Relaxed structures from a DFT study of Cl on O's site in amorphous InGaZnO4 (cooled at 270 K/ps)

They can include metastable forms and reference structures, such as a clean host or a free molecule. Learned potentials proposed many of the starting structures, and made any amorphous part.

A periodic cell (1 Cl, 24 Ga, 24 In, 95 O and 24 Zn atoms, charge +1), relaxed in r2SCAN:
168
Lattice="13.0094 0 0 0 13.0094 0 0 0 13.0094" pbc="T T T"
Ga 3.76 0.777 0.039
O 7.37 2.57 0.069
O 6.828 10.094 0.064
O 8.922 7.862 0.152
Ga 8.18 11.366 0.365
O 3.267 2.497 0.491
O 3.245 5.678 0.633
Zn 4.38 8.797 0.617
O 12.86 10.091 0.633
O 11.79 12.661 0.726
O 11.926 3.257 0.788
In 5.323 5.626 0.78
O 7.466 5.387 1.094
Zn 10.697 7.286 1.054
O 8.405 13.002 1.241
O 5.654 7.572 1.414
O 4.217 12.851 1.517
In 7.439 8.702 1.574
In 10.952 10.742 1.581
O 0.863 6.923 1.87
O 1.323 12.345 1.856
Ga 10.935 4.106 2
Zn 0.392 8.844 1.992
O 8.704 10.368 2.021
In 7.335 3.418 2.125
O 10.188 5.759 2.116
O 5.129 4.077 2.242
O 4.029 9.583 2.216
O 11.262 8.687 2.274
Zn 2.6 6.093 2.421
In 3.109 2.98 2.451
In 2.858 11.224 2.491
In 12.664 0.396 2.579
O 1.148 1.956 2.65
O 9.515 3.011 2.603
Zn 8.56 6.03 3.005
O 6.78 1.781 3.142
Zn 8.036 0.271 3.162
In 5.181 0.484 3.244
O 11.218 11.978 3.214
O 1.473 9.738 3.288
O 2.07 4.436 3.546
O 12.158 4.449 3.513
Zn 0.117 6.248 3.511
Ga 4.807 8.447 3.477
O 4.106 6.701 3.616
O 6.58 8.871 3.554
Zn 7.48 10.553 3.73
Ga 0.424 3.13 3.826
O 6.574 12.166 3.839
O 7.391 4.842 3.922
Zn 5.446 5.151 3.871
O 8.919 7.726 4.002
Ga 10.687 8.356 4.017
Ga 10.073 2.128 4.148
O 3.752 12.084 4.142
O 11.904 1.748 4.157
O 3.732 1.904 4.185
O 9.362 0.515 4.54
O 11.716 6.969 4.636
Ga 1.982 8.926 4.808
Ga 10.276 11.806 4.787
Zn 2.562 0.498 4.864
O 1.452 7.135 4.929
O 11.077 9.891 4.904
O 3.881 9.13 5.049
Cl 0.667 12.351 5.003
Zn 10.913 5.184 5.068
O 8.693 10.923 5.176
Zn 3.164 6.217 5.398
O 1.076 2.583 5.52
O 9.933 3.433 5.473
O 4.611 4.639 5.518
In 3.102 3.276 5.72
Zn 8.146 4.264 5.666
Ga 8.161 7.434 5.692
In 4.296 11.156 5.916
Zn 12.285 0.942 5.984
O 9.225 5.97 6.151
O 6.437 7.014 6.177
Zn 0.003 7.117 6.336
O 1.104 9.582 6.279
O 11.205 12.194 6.44
In 12.053 10.064 6.647
O 3.237 12.833 6.583
O 2.102 4.95 6.656
O 12.092 5.285 6.728
O 6.093 10.371 6.657
Ga 7.938 10.49 6.739
O 6.923 3.579 6.987
In 5.131 8.541 7.138
O 8.393 8.697 7.069
In 0.413 3.78 7.157
In 5.691 5.273 7.233
O 3.994 6.841 7.153
Zn 10.231 2.938 7.392
O 11.582 8.058 7.419
O 12.086 2.172 7.528
O 3.568 10.03 7.635
O 2.877 2.29 7.704
In 10.531 6.16 7.876
Zn 10.022 12.749 7.891
O 9.216 1.44 7.963
Ga 2.619 0.482 8.117
Ga 1.771 9.452 8.056
O 8.644 11.411 8.149
O 1.125 7.679 8.29
In 7.396 2.177 8.414
In 2.507 6.147 8.427
O 0.016 10.353 8.488
O 9.617 4.342 8.563
O 4.319 4.644 8.868
In 7.804 7.959 8.949
O 0.966 0.332 9.044
O 6.975 5.844 9.028
Ga 2.999 3.399 9.136
O 1.293 4.35 9.07
O 6.552 0.485 9.202
Zn 12.384 8.115 9.221
O 5.743 8.295 9.247
Zn 12.078 1.604 9.439
O 9.497 6.978 9.502
Zn 3.885 10.783 9.476
Ga 12.9 11.855 9.495
O 3.594 12.782 9.478
O 11.241 12.786 9.543
Ga 8.387 4.813 9.823
O 12.006 6.052 9.753
O 2.325 9.715 9.864
In 7.645 11.718 9.886
O 7.262 3.288 10.225
Ga 5.157 0.113 10.32
In 5.278 6.091 10.317
O 3.26 6.655 10.349
Ga 0.021 4.664 10.432
O 8.057 9.58 10.392
O 5.588 11.242 10.404
O 11.92 3.209 10.539
O 2.796 2.632 10.737
O 11.237 8.553 10.822
Zn 1.644 1.082 10.903
Ga 10.715 6.619 11.011
Ga 2.637 8.287 10.995
O 12.751 11.249 11.221
In 6.118 9.243 11.259
O 9.159 5.378 11.451
Zn 9.557 9.228 11.59
O 12.845 1.006 11.664
Ga 6.182 2.891 11.702
O 6.537 7.013 11.75
In 10.953 12.548 11.746
O 8.105 12.564 11.724
O 5.172 1.253 11.761
O 4.14 8.951 11.839
O 5.121 4.436 11.88
O 1.006 4.874 11.936
O 1.134 8.039 11.946
Zn 12.702 9.309 11.878
O 10.108 1.458 12.044
O 2.497 12.841 12.115
Ga 11.723 2.42 12.242
In 2.904 4.137 12.252
Ga 8.059 6.296 12.594
O 11.598 6.472 12.62
O 9.939 10.834 12.63
Ga 8.464 1.116 12.794
In 0.706 12.057 12.945
Zn 0.543 6.465 12.951

A periodic cell (1 Cl, 24 Ga, 24 In, 95 O and 24 Zn atoms, charge +1), relaxed in HSE06:
168
Lattice="13.0094 0 0 0 13.0094 0 0 0 13.0094" pbc="T T T"
O 6.829 10.116 0.034
Ga 3.752 0.786 0.057
O 7.357 2.557 0.066
O 8.898 7.865 0.156
Ga 8.18 11.386 0.345
O 3.251 2.502 0.509
O 3.254 5.666 0.627
Zn 4.354 8.725 0.6
O 12.839 10.07 0.641
O 11.874 3.329 0.728
O 11.875 12.673 0.722
In 5.317 5.58 0.798
O 7.447 5.353 1.059
Zn 10.663 7.287 1.064
O 8.439 0 1.219
O 5.67 7.538 1.345
In 7.406 8.728 1.52
O 4.211 12.874 1.54
In 10.937 10.742 1.569
O 0.862 6.92 1.876
O 1.355 12.296 1.898
Ga 10.917 4.111 2.002
Zn 0.376 8.841 2.025
O 8.708 10.362 1.98
In 7.345 3.415 2.123
O 10.165 5.759 2.128
O 4.01 9.543 2.192
O 5.122 4.056 2.255
O 11.247 8.694 2.287
Zn 2.602 6.081 2.414
In 3.093 2.958 2.468
In 2.898 11.201 2.532
In 12.697 0.358 2.603
O 1.131 1.946 2.644
O 9.519 3.008 2.616
Zn 8.557 6.048 3.044
Zn 8.05 0.28 3.133
O 6.782 1.787 3.137
In 5.202 0.484 3.248
O 11.229 11.956 3.202
O 1.486 9.73 3.299
O 2.061 4.425 3.526
O 12.15 4.429 3.51
Zn 0.117 6.226 3.509
Ga 4.799 8.448 3.476
O 6.571 8.866 3.486
O 4.12 6.697 3.607
Zn 7.5 10.532 3.718
O 6.597 12.149 3.744
Ga 0.413 3.111 3.829
O 7.395 4.828 3.919
Zn 5.445 5.121 3.882
Ga 10.688 8.354 4.032
O 8.922 7.729 4.053
O 11.913 1.728 4.166
O 3.728 1.898 4.198
Ga 10.087 2.122 4.154
O 3.794 12.069 4.167
O 9.379 0.504 4.513
O 11.721 6.961 4.63
Ga 1.98 8.915 4.816
Ga 10.28 11.799 4.784
Zn 2.6 0.472 4.893
O 1.46 7.129 4.938
O 11.074 9.887 4.922
O 3.875 9.128 5.037
Cl 0.679 12.36 5.021
Zn 10.922 5.173 5.083
O 8.691 10.92 5.178
Zn 3.176 6.214 5.398
O 1.076 2.607 5.525
O 9.938 3.415 5.485
O 4.606 4.624 5.533
In 3.098 3.272 5.734
Zn 8.151 4.246 5.671
Ga 8.18 7.422 5.739
In 4.287 11.126 5.939
Zn 12.281 0.94 6.007
O 9.239 5.955 6.167
O 6.453 6.997 6.202
Zn 0.001 7.107 6.335
O 1.108 9.591 6.281
O 11.203 12.189 6.437
In 12.064 10.063 6.646
O 6.093 10.347 6.625
O 3.25 12.804 6.613
O 2.109 4.942 6.667
O 12.092 5.28 6.744
Ga 7.936 10.485 6.739
O 6.921 3.577 7.003
O 8.38 8.698 7.098
In 0.414 3.786 7.163
In 5.688 5.264 7.243
O 4.01 6.837 7.151
In 5.155 8.525 7.156
Zn 10.24 2.936 7.42
O 11.584 8.058 7.404
O 12.103 2.178 7.556
O 3.579 10.001 7.637
O 2.888 2.284 7.714
In 10.535 6.157 7.886
Zn 10.022 12.743 7.907
O 9.209 1.44 7.966
Ga 2.631 0.48 8.134
Ga 1.773 9.442 8.052
O 8.611 11.43 8.143
O 1.138 7.674 8.279
In 7.399 2.174 8.418
In 2.52 6.151 8.416
O 0.012 10.348 8.485
O 9.605 4.355 8.567
O 4.31 4.644 8.874
O 0.984 0.31 9.047
O 6.964 5.841 9.039
In 7.808 7.96 8.979
Ga 2.985 3.403 9.14
O 1.291 4.361 9.065
O 6.545 0.498 9.205
Zn 12.377 8.121 9.201
O 5.765 8.317 9.234
Zn 12.099 1.606 9.482
O 9.511 7.002 9.49
Zn 3.879 10.793 9.469
Ga 12.908 11.847 9.496
O 3.598 12.789 9.502
O 11.247 12.756 9.545
Ga 8.377 4.809 9.827
O 12.009 6.089 9.755
O 2.319 9.724 9.851
In 7.636 11.725 9.885
O 7.259 3.283 10.227
Ga 5.165 0.115 10.33
In 5.276 6.083 10.324
O 3.283 6.688 10.315
Ga 0.018 4.693 10.423
O 8.053 9.598 10.392
O 5.59 11.246 10.387
O 11.86 3.293 10.511
O 2.763 2.645 10.742
O 11.233 8.58 10.815
Zn 1.622 1.073 10.92
Ga 10.71 6.642 11.007
Ga 2.646 8.302 10.978
In 6.112 9.256 11.247
O 12.802 11.271 11.236
O 9.147 5.41 11.438
O 12.767 1.089 11.543
Zn 9.566 9.278 11.575
Ga 6.175 2.891 11.704
O 6.556 7.038 11.692
O 8.021 12.574 11.724
O 5.147 1.261 11.764
O 4.138 8.979 11.826
In 11.034 12.587 11.76
O 5.113 4.434 11.88
O 1.019 4.902 11.915
O 1.158 8.058 11.948
Zn 12.707 9.305 11.87
O 10.092 1.446 12.032
Ga 11.658 2.489 12.194
O 2.458 12.864 12.162
In 2.886 4.125 12.266
Ga 8.036 6.307 12.586
O 11.591 6.529 12.615
O 9.954 10.894 12.612
Ga 8.448 1.109 12.77
Zn 0.536 6.483 12.945
In 0.75 11.964 13.001

A periodic cell (24 Ga, 24 In, 96 O and 24 Zn atoms), relaxed in r2SCAN:
168
Lattice="13.0094 0 0 0 13.0094 0 0 0 13.0094" pbc="T T T"
Ga 3.865 0.674 0.029
O 7.338 2.459 0.029
O 6.908 10.186 0.243
Ga 8.45 11.309 0.166
O 8.926 7.713 0.343
O 3.314 2.371 0.584
O 12.938 10.062 0.555
O 3.409 5.661 0.746
O 11.746 12.597 0.712
O 11.946 3.012 0.988
In 5.434 5.974 1.012
O 8.578 12.968 1.011
Zn 10.709 7.18 1.053
O 7.505 5.225 1.159
O 4.407 12.607 1.413
In 11.117 10.685 1.541
Zn 5.673 11.088 1.457
O 0.825 6.774 1.825
Zn 0.426 8.698 1.806
In 7.851 8.787 1.821
O 1.333 12.296 1.8
O 9.046 10.446 1.852
In 7.248 3.262 2.149
Ga 10.91 3.999 2.079
O 10.234 5.676 2.214
O 5.196 4.114 2.282
O 6.226 7.57 2.28
O 11.35 8.609 2.259
O 4.492 9.789 2.324
In 2.837 11.032 2.34
In 12.611 0.357 2.522
In 3.415 2.95 2.532
Zn 2.568 6.051 2.451
O 9.453 2.929 2.624
Zn 8.027 0.087 2.836
Zn 8.464 5.947 2.905
O 1.253 1.653 3.036
O 6.622 11.735 3.039
O 6.682 1.534 3.1
O 1.559 9.525 3.098
O 11.479 11.804 3.325
O 2.1 4.288 3.477
Zn 12.978 6.265 3.452
Ga 4.972 8.444 3.516
O 12.182 4.381 3.56
O 4.073 6.717 3.653
O 8.797 7.845 3.728
In 5.196 0.22 3.766
Ga 0.509 3.136 3.854
O 7.346 4.754 3.928
Zn 5.438 5.157 3.94
Ga 10.625 8.37 3.965
O 3.243 12.196 3.994
O 11.867 1.655 4.176
Ga 10.008 2.024 4.157
O 9.31 0.357 4.269
O 3.806 1.905 4.33
Zn 2.144 0.698 4.535
O 11.624 6.985 4.614
Ga 1.949 8.834 4.715
Ga 10.239 11.757 4.748
Zn 6.785 10.862 4.757
O 1.374 7.076 4.888
O 6.403 8.848 4.853
Zn 10.817 5.154 5.022
O 3.776 9.184 4.997
O 10.876 9.865 4.998
O 9.876 3.353 5.459
Zn 3.152 6.26 5.458
Ga 7.956 7.594 5.508
O 8.575 11.107 5.477
O 1.009 2.633 5.613
O 4.61 4.694 5.605
O 5.483 12.093 5.573
Zn 8.094 4.249 5.672
In 3.108 3.284 5.813
O 9.097 6.01 5.813
In 3.592 11.314 5.87
Zn 12.243 1.07 6.029
O 1.194 9.728 6.144
Zn 12.963 7.087 6.305
O 11.346 12.287 6.333
O 2.151 12.849 6.366
In 12.15 10.132 6.583
O 2.094 4.993 6.69
O 11.907 5.388 6.736
O 6.655 7.019 6.778
In 5.173 8.69 6.775
O 8.878 8.438 6.929
O 6.908 3.552 7.037
Ga 8.406 10.224 7.049
O 3.999 6.996 7.119
In 0.314 3.971 7.18
Zn 10.177 3.069 7.44
In 5.685 5.256 7.382
O 11.677 8.163 7.394
O 12.044 2.312 7.555
In 10.188 6.543 7.615
O 3.61 10.074 7.569
O 3.046 2.279 7.727
O 9.241 1.437 7.844
O 6.714 9.844 7.786
Zn 10.118 12.771 7.914
Ga 2.472 0.53 8.011
Ga 1.814 9.46 8.034
O 1.164 7.681 8.135
In 7.374 2.034 8.351
O 9.533 4.565 8.445
O 0.218 10.555 8.351
O 9.121 11.206 8.441
In 2.614 6.24 8.497
O 4.24 4.716 8.877
In 7.478 7.961 8.853
O 6.539 0.331 9.102
O 1.282 4.357 9.084
O 3.638 12.673 9.117
O 0.973 0.53 9.159
Ga 2.97 3.423 9.154
O 6.877 5.765 9.244
Zn 12.494 7.881 9.179
Zn 12.136 1.706 9.424
O 9.41 7.197 9.46
Zn 3.974 10.634 9.468
Ga 13 11.954 9.463
O 11.356 12.892 9.516
O 5.557 8.092 9.743
In 7.504 11.495 9.749
Ga 8.326 4.739 9.805
O 12.041 6.004 9.798
O 2.433 9.557 9.839
Ga 5.068 0.058 10.187
O 7.345 3.12 10.198
Ga 0.082 4.665 10.514
In 5.219 6.117 10.543
O 3.155 6.571 10.522
O 7.867 9.489 10.509
O 5.494 11.235 10.523
O 12 3.189 10.651
O 11.352 8.534 10.682
O 2.833 2.687 10.777
Ga 10.652 6.612 10.914
Zn 1.677 1.189 10.993
Zn 9.688 9.375 10.97
Ga 2.747 8.292 11.216
O 12.822 11.275 11.153
O 9.092 5.418 11.39
O 8.227 12.495 11.523
O 5.16 1.188 11.65
In 5.939 9.168 11.579
Ga 6.171 2.836 11.652
In 10.96 12.54 11.658
O 12.954 0.98 11.85
O 5.126 4.343 11.849
Zn 12.745 9.335 11.773
O 1.083 7.986 11.891
O 10.165 1.471 11.957
O 2.58 12.828 12.044
O 1.052 4.764 12.057
Ga 11.784 2.365 12.329
O 6.363 6.893 12.253
O 4.042 8.963 12.271
In 3.023 4.129 12.358
O 10.091 10.731 12.357
O 11.533 6.411 12.549
Ga 8.471 1.08 12.58
Ga 8.076 6.22 12.697
Zn 0.483 6.431 12.872
In 0.743 12.086 12.878

A periodic cell (1 Cl, 24 Ga, 24 In, 95 O and 24 Zn atoms, charge -1), relaxed in r2SCAN:
168
Lattice="13.0094 0 0 0 13.0094 0 0 0 13.0094" pbc="T T T"
O 7.391 2.525 0.085
O 8.977 7.789 0.111
O 6.831 10.018 0.119
Ga 3.766 1.094 0.184
In 0.965 11.909 0.239
Ga 8.225 11.366 0.269
O 3.035 2.772 0.438
O 3.394 5.858 0.58
O 12.947 10.079 0.646
O 11.964 3.319 0.692
In 5.448 5.864 0.765
Zn 4.985 9.318 0.774
O 12.055 12.646 0.793
Zn 10.718 7.208 0.948
O 7.56 5.362 1.056
O 8.65 12.992 1.112
In 10.992 10.714 1.478
In 7.834 8.674 1.678
O 0.795 6.79 1.813
O 5.96 7.719 1.826
O 8.881 10.418 1.849
Zn 0.373 8.698 1.897
O 4.168 0.903 1.964
Ga 10.982 4.048 1.98
In 7.393 3.365 2.096
O 10.28 5.724 2.113
O 5.31 4.165 2.152
O 11.277 8.64 2.164
Zn 2.566 6.015 2.314
O 1.584 12.101 2.279
In 3.536 3.048 2.402
O 4.297 9.651 2.441
O 9.554 2.993 2.568
O 1.117 1.71 2.716
In 12.629 0.223 2.792
Zn 8.058 0.146 2.933
Zn 8.567 5.947 2.865
O 6.465 12.037 3.078
Zn 2.594 0.55 3.303
O 7.016 1.814 3.332
O 2.101 4.311 3.321
In 2.858 10.773 3.304
O 11.28 11.754 3.261
O 1.356 9.375 3.388
O 12.2 4.364 3.471
Zn 0.027 6.185 3.459
Ga 4.885 8.24 3.526
O 4.073 6.552 3.594
O 8.779 7.802 3.621
Ga 0.57 3.141 3.714
In 5.426 0.634 3.938
O 7.385 4.882 3.898
Zn 5.457 5.07 3.909
Ga 10.599 8.329 3.883
Ga 10.003 2.076 4.145
Zn 6.845 10.557 4.069
O 11.831 1.683 4.157
O 3.735 1.998 4.256
O 9.332 0.411 4.37
O 11.605 6.948 4.536
O 6.451 8.718 4.457
O 3.776 12.203 4.456
Ga 10.137 11.7 4.761
O 1.328 6.825 4.943
Ga 1.885 8.584 4.931
O 10.792 9.774 4.943
Zn 10.832 5.157 4.982
O 3.703 8.964 4.978
O 8.406 11.04 5.114
O 9.869 3.447 5.427
Zn 3.114 6.037 5.416
Cl 0.875 12.471 5.425
O 0.939 2.709 5.509
O 4.567 4.575 5.538
Ga 7.856 7.66 5.461
Zn 8.115 4.371 5.663
In 3.063 3.096 5.835
O 9.064 6.182 5.931
Zn 12.492 1.176 5.956
O 5.795 0.533 6.074
Zn 12.869 7.129 6.293
O 0.955 9.309 6.313
O 11.075 12.02 6.409
In 4.352 12.015 6.54
O 6.445 7.062 6.609
In 11.985 10.081 6.599
O 2.137 4.824 6.738
O 11.935 5.349 6.672
O 5.948 10.538 6.739
In 4.891 8.689 6.845
Ga 7.829 10.584 6.763
O 6.921 3.58 6.945
O 8.333 8.803 6.922
In 0.284 3.905 7.143
O 3.857 6.905 7.103
In 5.624 5.212 7.285
In 6.992 1.541 7.44
Zn 10.07 2.914 7.42
O 11.527 8.097 7.38
O 11.998 2.239 7.552
O 9.023 1.359 7.663
O 2.951 2.133 7.731
In 10.319 6.302 7.727
O 3.437 10.086 7.693
Zn 10.052 12.777 7.879
Ga 2.658 0.276 8.075
Ga 1.727 9.391 8.135
O 8.565 11.521 8.135
O 9.539 4.453 8.432
O 1.105 7.621 8.39
In 2.524 6.14 8.501
O 0.058 10.358 8.47
In 7.603 7.846 8.674
O 4.21 4.658 8.868
O 0.964 0.338 8.98
O 6.342 0.448 9.136
Ga 2.917 3.333 9.101
O 1.222 4.332 9.057
O 6.924 5.734 9.082
Zn 12.354 8.062 9.167
Zn 12.222 1.609 9.445
O 9.468 7.285 9.385
O 5.659 8.175 9.387
Ga 12.955 11.858 9.478
O 11.278 12.747 9.52
O 11.909 6.077 9.645
Zn 3.785 10.767 9.585
Ga 8.255 4.52 9.726
In 7.512 11.774 9.844
O 3.374 12.841 9.787
O 2.343 9.583 10.001
O 7.269 3.086 10.239
O 7.986 9.646 10.279
Ga 5.061 0.141 10.409
Ga 12.941 4.721 10.382
In 5.29 6.093 10.371
O 11.794 3.303 10.46
O 3.249 6.585 10.514
O 5.481 11.24 10.463
O 2.776 2.667 10.745
O 11.35 8.64 10.769
Zn 1.78 0.97 10.928
Ga 10.591 6.644 10.856
Zn 9.678 9.469 11.129
O 9.081 5.409 11.24
Ga 2.749 8.25 11.237
In 6.133 9.204 11.216
O 13 11.347 11.271
O 12.856 1.134 11.479
Ga 6.208 2.905 11.691
O 7.886 12.567 11.722
O 0.98 4.94 11.846
Zn 12.85 9.394 11.781
In 11.226 12.613 11.773
O 5.139 1.297 11.855
O 5.159 4.454 11.882
O 10.166 1.418 12.005
O 6.436 6.956 11.984
Ga 11.72 2.505 12.144
In 2.938 4.35 12.136
O 1.189 8.077 12.129
O 4.24 8.946 12.099
O 11.517 6.427 12.446
O 10.025 10.927 12.441
O 2.546 12.948 12.445
Ga 8.107 6.261 12.526
Ga 8.487 1.104 12.677
Zn 0.429 6.453 12.881

A periodic cell (1 Cl, 24 Ga, 24 In, 95 O and 24 Zn atoms, charge -1), relaxed in HSE06:
168
Lattice="13.0094 0 0 0 13.0094 0 0 0 13.0094" pbc="T T T"
O 7.38 2.511 0.111
O 6.843 10.028 0.118
Ga 3.765 1.079 0.19
O 8.952 7.742 0.188
Ga 8.254 11.367 0.247
In 0.961 11.909 0.257
O 3.033 2.755 0.445
O 3.416 5.834 0.574
O 12.941 10.082 0.638
O 11.934 3.355 0.673
In 5.454 5.857 0.776
Zn 5 9.355 0.757
O 12.067 12.644 0.81
Zn 10.705 7.18 0.966
O 7.544 5.323 1.072
O 8.615 12.982 1.123
In 11.004 10.707 1.473
In 7.834 8.699 1.686
O 0.797 6.801 1.798
O 5.975 7.728 1.838
O 8.913 10.411 1.804
Zn 0.358 8.709 1.908
O 4.161 0.902 1.971
Ga 10.96 4.025 1.992
In 7.384 3.341 2.116
O 10.262 5.699 2.134
O 5.307 4.153 2.16
O 11.271 8.632 2.169
Zn 2.559 6.01 2.292
O 1.587 12.087 2.284
In 3.551 3.036 2.398
O 4.258 9.627 2.409
O 9.542 2.967 2.579
O 1.095 1.687 2.729
In 12.622 0.203 2.813
Zn 8.534 5.956 2.854
Zn 8.02 0.084 2.952
O 6.418 11.999 3.171
Zn 2.586 0.544 3.303
O 6.999 1.785 3.328
O 2.106 4.296 3.277
In 2.856 10.759 3.302
O 11.285 11.729 3.26
Zn 0 6.176 3.422
O 1.328 9.402 3.393
O 12.202 4.346 3.46
Ga 4.868 8.219 3.478
O 4.064 6.537 3.58
O 8.748 7.809 3.637
Ga 0.591 3.151 3.686
O 7.378 4.869 3.904
Zn 5.449 5.053 3.917
Ga 10.579 8.318 3.878
In 5.408 0.637 3.954
Ga 9.987 2.038 4.148
O 11.813 1.664 4.153
O 3.725 2.008 4.259
Zn 6.714 10.565 4.275
O 9.328 0.37 4.362
O 11.578 6.922 4.511
O 6.373 8.653 4.529
O 3.74 12.199 4.46
Ga 10.142 11.661 4.763
O 1.307 6.827 4.918
Ga 1.85 8.586 4.917
O 3.662 8.973 4.917
O 10.822 9.743 4.943
Zn 10.828 5.124 4.975
O 8.424 10.981 5.115
O 9.858 3.421 5.422
Zn 3.108 6.046 5.407
O 0.943 2.758 5.493
Ga 7.846 7.64 5.483
Cl 0.853 12.494 5.46
O 4.567 4.575 5.557
Zn 8.113 4.354 5.662
In 3.067 3.105 5.838
Zn 12.538 1.256 5.937
O 9.057 6.176 5.947
O 5.768 0.547 6.086
Zn 12.818 7.117 6.227
O 0.957 9.31 6.315
O 11.04 11.946 6.427
In 4.323 12.03 6.529
In 11.991 10.062 6.609
O 5.96 10.556 6.575
O 2.146 4.837 6.737
O 11.919 5.34 6.668
O 6.46 7.039 6.678
In 4.899 8.697 6.7
Ga 7.857 10.575 6.776
O 6.914 3.562 6.947
O 8.307 8.792 6.941
In 0.297 3.939 7.142
O 3.849 6.95 7.058
In 5.63 5.186 7.303
In 6.998 1.526 7.429
Zn 10.073 2.914 7.426
O 11.537 8.077 7.375
O 9.023 1.354 7.644
O 12.022 2.275 7.551
O 2.936 2.154 7.729
In 10.316 6.291 7.731
O 3.484 10.075 7.657
Zn 10.053 12.768 7.877
Ga 2.66 0.299 8.089
Ga 1.755 9.407 8.122
O 8.532 11.544 8.14
O 9.536 4.452 8.444
O 1.15 7.647 8.417
In 2.56 6.174 8.482
O 0.088 10.383 8.455
In 7.585 7.788 8.659
O 4.2 4.677 8.853
O 0.976 0.348 9.004
O 1.226 4.362 9.044
O 6.359 0.477 9.148
Ga 2.905 3.361 9.094
O 6.913 5.697 9.111
Zn 12.387 8.029 9.149
Zn 12.236 1.615 9.442
O 9.459 7.281 9.371
O 5.718 8.152 9.462
Zn 3.819 10.787 9.549
Ga 12.963 11.864 9.479
O 11.29 12.756 9.522
O 11.908 6.073 9.654
Ga 8.269 4.518 9.754
O 3.395 12.858 9.781
In 7.519 11.804 9.859
O 2.377 9.622 9.974
O 7.312 3.085 10.299
O 8.005 9.703 10.295
Ga 5.073 0.157 10.407
Ga 12.957 4.728 10.381
In 5.3 6.105 10.402
O 5.502 11.259 10.448
O 11.82 3.306 10.466
O 3.282 6.631 10.477
O 2.762 2.686 10.732
O 11.367 8.658 10.728
Zn 1.78 0.979 10.944
Ga 10.594 6.664 10.852
Zn 9.732 9.55 11.039
Ga 2.78 8.287 11.203
In 6.168 9.226 11.22
O 9.089 5.438 11.252
O 0 11.366 11.274
O 12.851 1.144 11.496
Ga 6.212 2.904 11.713
O 7.898 12.58 11.726
O 1.009 4.965 11.831
Zn 12.861 9.408 11.767
In 11.252 12.634 11.784
O 5.134 1.295 11.862
O 5.146 4.438 11.874
O 10.17 1.414 12.033
O 6.432 6.921 12.03
Ga 11.712 2.513 12.145
O 1.223 8.111 12.096
O 4.268 8.972 12.079
In 2.941 4.325 12.152
O 11.531 6.49 12.435
O 10.053 10.956 12.417
O 2.535 12.945 12.459
Ga 8.104 6.239 12.558
Ga 8.488 1.105 12.7
Zn 0.452 6.491 12.847
